Relaxed structures: R-3m RbLaO2(10-14) on Fm-3m RbH(100)

5 cells of RbLaO2(10-14) on 8 of RbH(100), with [3-2-1-1] along [011]; the film is strained by +1.3% and −3.1% in the plane and +1.1% along its normal. The learned potential PET-MAD placed the film on the substrate, for up to three pairs of terminations. DFT then relaxed up to 6 Å on each side of the interface, with the rest of the substrate held and the rest of the film rigid, and the same atoms of each slab alone.

The interface (56 H, 35 La, 70 O and 91 Rb atoms), relaxed in r2SCAN+rVV10:
252
Lattice="8.4297 0 0 0 16.8593 0 0 0 51.2" pbc="T T F"
Rb 4.214 -0.001 6.818
Rb 8.428 -0.001 6.818
Rb 4.214 4.214 6.818
Rb 8.428 4.214 6.818
Rb 4.214 8.428 6.818
Rb 8.428 8.428 6.818
Rb 4.214 12.643 6.818
Rb 8.428 12.643 6.818
H 2.102 2.103 6.892
H 6.317 2.103 6.892
H 2.102 6.318 6.892
H 6.317 6.318 6.892
H 2.102 10.533 6.892
H 6.317 10.533 6.892
H 2.102 14.748 6.892
H 6.317 14.748 6.892
H 4.213 0.002 9.783
H 8.427 0.002 9.783
Rb 2.117 2.116 9.798
Rb 6.332 2.116 9.798
H 4.213 4.217 9.783
H 8.427 4.217 9.783
Rb 2.117 6.33 9.798
Rb 6.332 6.33 9.798
H 4.213 8.431 9.783
H 8.427 8.431 9.783
Rb 2.117 10.545 9.798
Rb 6.332 10.545 9.798
H 4.213 12.646 9.783
H 8.427 12.646 9.783
Rb 2.117 14.76 9.798
Rb 6.332 14.76 9.798
Rb 0 0 12.778
Rb 4.215 0 12.778
H 2.107 2.107 12.778
H 6.322 2.107 12.778
Rb 0 4.215 12.778
Rb 4.215 4.215 12.778
H 2.107 6.322 12.778
H 6.322 6.322 12.778
Rb 0 8.43 12.778
Rb 4.215 8.43 12.778
H 2.107 10.537 12.778
H 6.322 10.537 12.778
Rb 0 12.645 12.778
Rb 4.215 12.645 12.778
H 2.107 14.752 12.778
H 6.322 14.752 12.778
H 0 0 15.758
H 4.215 0 15.758
Rb 2.107 2.107 15.758
Rb 6.322 2.107 15.758
H 0 4.215 15.758
H 4.215 4.215 15.758
Rb 2.107 6.322 15.758
Rb 6.322 6.322 15.758
H 0 8.43 15.758
H 4.215 8.43 15.758
Rb 2.107 10.537 15.758
Rb 6.322 10.537 15.758
H 0 12.645 15.758
H 4.215 12.645 15.758
Rb 2.107 14.752 15.758
Rb 6.322 14.752 15.758
Rb 0 0 18.739
Rb 4.215 0 18.739
H 2.107 2.107 18.739
H 6.322 2.107 18.739
Rb 0 4.215 18.739
Rb 4.215 4.215 18.739
H 2.107 6.322 18.739
H 6.322 6.322 18.739
Rb 0 8.43 18.739
Rb 4.215 8.43 18.739
H 2.107 10.537 18.739
H 6.322 10.537 18.739
Rb 0 12.645 18.739
Rb 4.215 12.645 18.739
H 2.107 14.752 18.739
H 6.322 14.752 18.739
Rb 2.096 2.103 21.63
H 4.238 16.838 21.639
Rb 6.326 2.138 21.712
H 0.017 4.231 21.69
H 4.183 4.258 21.726
Rb 2.092 6.309 21.722
Rb 6.355 6.319 21.725
H 0.072 8.425 21.731
Rb 6.374 10.521 21.721
H 0.027 12.683 21.736
Rb 2.106 14.743 21.687
Rb 6.349 14.761 21.733
H 0.001 16.847 21.679
H 4.192 8.404 21.758
Rb 2.095 10.535 21.765
H 4.22 12.62 21.77
H 2.129 2.057 24.457
H 6.619 10.721 24.52
Rb 4.244 16.817 24.474
H 6.239 2.237 24.609
H 2.217 14.646 24.6
Rb 0.206 0.145 24.703
Rb 3.916 4.099 24.712
Rb 8.34 4.257 24.689
H 6.51 6.331 24.662
Rb 4.092 12.363 24.682
Rb 4.362 8.005 24.754
Rb 0.199 8.497 24.75
H 1.97 6.221 24.913
Rb 8.187 13.096 24.915
H 6.407 15.201 24.92
H 2.461 10.151 25.172
O 0.671 0.207 27.612
O 4.019 7.071 27.605
Rb 1.975 14.443 27.633
O 2.431 3.647 27.7
Rb 6.846 7.575 27.7
Rb 0.187 10.941 27.667
O 7.492 13.668 27.714
Rb 3.599 0.975 27.751
Rb 5.361 4.259 27.772
La 1.932 5.968 27.789
La 3.514 9.406 27.846
La 6.958 16.004 27.847
La 0.298 2.527 27.927
O 5.674 10.315 27.852
La 5.364 12.643 28.021
O 8.098 4.898 28.061
O 1.237 8.335 28.081
O 3.055 11.813 28.127
O 4.732 15.066 28.146
O 6.434 1.569 28.168
O 0.124 2.628 30.222
O 1.746 6.044 30.191
O 3.367 9.418 30.196
O 6.818 16.116 30.212
O 5.147 12.761 30.294
La 6.259 1.654 30.514
La 7.95 5.047 30.498
Rb 4.552 6.748 30.506
La 1.147 8.413 30.483
La 2.828 11.805 30.518
La 4.554 15.175 30.527
Rb 1.205 16.802 30.529
Rb 2.918 3.396 30.552
Rb 6.223 10.051 30.586
Rb 7.98 13.476 30.553
O 4.024 0.686 30.784
O 5.737 4.046 30.774
O 7.369 7.384 30.789
O 0.629 10.798 30.791
O 2.342 14.175 30.814
O 6.129 1.719 32.974
O 7.815 5.091 32.974
O 1.071 8.463 32.974
O 2.757 11.834 32.974
O 4.443 15.206 32.974
La 3.892 0.74 33.244
Rb 0.518 2.432 33.248
La 5.578 4.112 33.244
Rb 2.204 5.804 33.248
La 7.263 7.483 33.244
Rb 3.89 9.176 33.248
La 0.52 10.855 33.244
Rb 5.576 12.548 33.248
La 2.206 14.227 33.244
Rb 7.262 15.919 33.248
O 3.336 3.135 33.514
O 5.022 6.507 33.514
O 6.708 9.879 33.514
O 8.394 13.251 33.514
O 1.65 16.622 33.514
O 3.744 0.804 35.69
O 5.43 4.176 35.69
O 7.116 7.548 35.69
O 0.372 10.919 35.69
O 2.058 14.291 35.69
Rb 6.563 1.517 35.964
La 3.193 3.197 35.961
Rb 8.249 4.889 35.964
La 4.878 6.568 35.961
Rb 1.505 8.261 35.964
La 6.564 9.94 35.961
Rb 3.191 11.633 35.964
La 8.25 13.312 35.961
Rb 4.877 15.005 35.964
La 1.507 16.684 35.961
O 0.951 2.22 36.231
O 2.637 5.592 36.231
O 4.323 8.964 36.231
O 6.009 12.336 36.231
O 7.695 15.707 36.231
O 3.045 3.261 38.407
O 4.731 6.633 38.407
O 6.417 10.005 38.407
O 8.103 13.376 38.407
O 1.359 16.748 38.407
Rb 4.178 0.602 38.681
La 0.808 2.282 38.678
Rb 5.864 3.974 38.681
La 2.494 5.654 38.678
Rb 7.55 7.346 38.681
La 4.179 9.025 38.678
Rb 0.806 10.718 38.681
La 5.865 12.397 38.678
Rb 2.492 14.09 38.681
La 7.551 15.769 38.678
O 6.996 1.305 38.948
O 0.252 4.677 38.948
O 1.938 8.049 38.948
O 3.624 11.421 38.948
O 5.31 14.793 38.948
O 0.703 2.339 41.112
O 2.389 5.711 41.112
O 4.075 9.082 41.112
O 5.761 12.454 41.112
O 7.447 15.826 41.112
La 6.93 1.33 41.434
Rb 3.507 3.05 41.377
La 0.187 4.702 41.434
Rb 5.193 6.422 41.377
La 1.872 8.073 41.434
Rb 6.878 9.794 41.377
La 3.558 11.445 41.434
Rb 0.135 13.166 41.377
La 5.244 14.817 41.434
Rb 1.821 16.538 41.377
O 4.664 0.36 41.699
O 6.35 3.732 41.699
O 8.036 7.103 41.699
O 1.292 10.475 41.699
O 2.978 13.847 41.699
O 6.766 1.415 43.808
O 0.022 4.787 43.808
O 1.708 8.158 43.808
O 3.394 11.53 43.808
O 5.08 14.902 43.808
La 4.451 0.466 44.014
La 6.137 3.838 44.014
La 7.823 7.21 44.014
La 1.079 10.582 44.014
La 2.765 13.954 44.014
O 4.019 2.785 44.145
O 5.705 6.157 44.145
O 7.391 9.529 44.145
O 0.647 12.901 44.145
O 2.333 16.273 44.145
Rb 1.139 2.126 44.379
Rb 2.825 5.498 44.379
Rb 4.511 8.87 44.379
Rb 6.197 12.242 44.379
Rb 7.883 15.614 44.379

The strained slab of R-3m RbLaO2(10-14) alone (35 La, 70 O and 35 Rb atoms), relaxed in r2SCAN+rVV10:
140
Lattice="8.4297 0 0 0 16.8593 0 0 0 30.24" pbc="T T F"
Rb 3.592 0.886 6.771
Rb 5.278 4.258 6.771
Rb 6.964 7.63 6.771
Rb 0.22 11.002 6.771
Rb 1.906 14.374 6.771
O 0.709 0.219 6.938
O 2.395 3.591 6.938
O 4.081 6.963 6.938
O 5.767 10.335 6.938
O 7.453 13.707 6.938
La 0.27 2.546 7.074
La 1.956 5.918 7.074
La 3.642 9.29 7.074
La 5.328 12.662 7.074
La 7.014 16.033 7.074
O 6.408 1.584 7.256
O 8.094 4.956 7.256
O 1.35 8.328 7.256
O 3.036 11.7 7.256
O 4.722 15.072 7.256
O 0.068 2.647 9.377
O 1.754 6.019 9.377
O 3.44 9.39 9.377
O 5.126 12.762 9.377
O 6.812 16.134 9.377
La 6.226 1.674 9.657
Rb 2.898 3.342 9.725
La 7.912 5.046 9.657
Rb 4.584 6.713 9.725
La 1.168 8.418 9.657
Rb 6.27 10.085 9.725
La 2.854 11.79 9.657
Rb 7.956 13.457 9.725
La 4.54 15.162 9.657
Rb 1.212 16.829 9.725
O 4.03 0.665 9.949
O 5.716 4.037 9.949
O 7.402 7.409 9.949
O 0.658 10.781 9.949
O 2.344 14.153 9.949
O 6.15 1.703 12.134
O 7.836 5.075 12.134
O 1.092 8.447 12.134
O 2.778 11.819 12.134
O 4.464 15.191 12.134
La 3.913 0.724 12.405
Rb 0.539 2.417 12.408
La 5.598 4.096 12.405
Rb 2.225 5.788 12.408
La 7.284 7.468 12.405
Rb 3.911 9.16 12.408
La 0.541 10.84 12.405
Rb 5.597 12.532 12.408
La 2.227 14.212 12.405
Rb 7.283 15.904 12.408
O 3.357 3.12 12.675
O 5.043 6.492 12.675
O 6.729 9.863 12.675
O 8.415 13.235 12.675
O 1.671 16.607 12.675
O 3.765 0.788 14.851
O 5.451 4.16 14.851
O 7.137 7.532 14.851
O 0.393 10.904 14.851
O 2.079 14.276 14.851
Rb 6.584 1.502 15.125
La 3.213 3.181 15.122
Rb 8.27 4.873 15.125
La 4.899 6.553 15.122
Rb 1.526 8.245 15.125
La 6.585 9.925 15.122
Rb 3.212 11.617 15.125
La 8.271 13.297 15.122
Rb 4.898 14.989 15.125
La 1.528 16.669 15.122
O 0.972 2.205 15.391
O 2.658 5.577 15.391
O 4.344 8.948 15.391
O 6.03 12.32 15.391
O 7.716 15.692 15.391
O 3.066 3.245 17.567
O 4.752 6.617 17.567
O 6.438 9.989 17.567
O 8.124 13.361 17.567
O 1.38 16.733 17.567
Rb 4.199 0.587 17.842
La 0.829 2.266 17.838
Rb 5.885 3.959 17.842
La 2.514 5.638 17.838
Rb 7.571 7.33 17.842
La 4.2 9.01 17.838
Rb 0.827 10.702 17.842
La 5.886 12.382 17.838
Rb 2.513 14.074 17.842
La 7.572 15.754 17.838
O 7.017 1.29 18.108
O 0.273 4.662 18.108
O 1.959 8.034 18.108
O 3.645 11.405 18.108
O 5.331 14.777 18.108
O 0.724 2.323 20.273
O 2.41 5.695 20.273
O 4.096 9.067 20.273
O 5.782 12.439 20.273
O 7.468 15.811 20.273
Rb 3.528 3.035 20.537
Rb 5.213 6.407 20.537
Rb 6.899 9.779 20.537
Rb 0.156 13.151 20.537
Rb 1.842 16.523 20.537
La 6.951 1.314 20.594
La 0.207 4.686 20.594
La 1.893 8.058 20.594
La 3.579 11.43 20.594
La 5.265 14.802 20.594
O 4.685 0.344 20.86
O 6.371 3.716 20.86
O 8.057 7.088 20.86
O 1.313 10.46 20.86
O 2.999 13.832 20.86
O 6.787 1.399 22.969
O 0.043 4.771 22.969
O 1.729 8.143 22.969
O 3.415 11.515 22.969
O 5.101 14.887 22.969
La 4.472 0.451 23.174
La 6.158 3.823 23.174
La 7.844 7.195 23.174
La 1.1 10.566 23.174
La 2.786 13.938 23.174
O 4.04 2.77 23.306
O 5.726 6.142 23.306
O 7.412 9.513 23.306
O 0.668 12.885 23.306
O 2.354 16.257 23.306
Rb 1.16 2.111 23.539
Rb 2.846 5.482 23.539
Rb 4.532 8.854 23.539
Rb 6.218 12.226 23.539
Rb 7.904 15.598 23.539
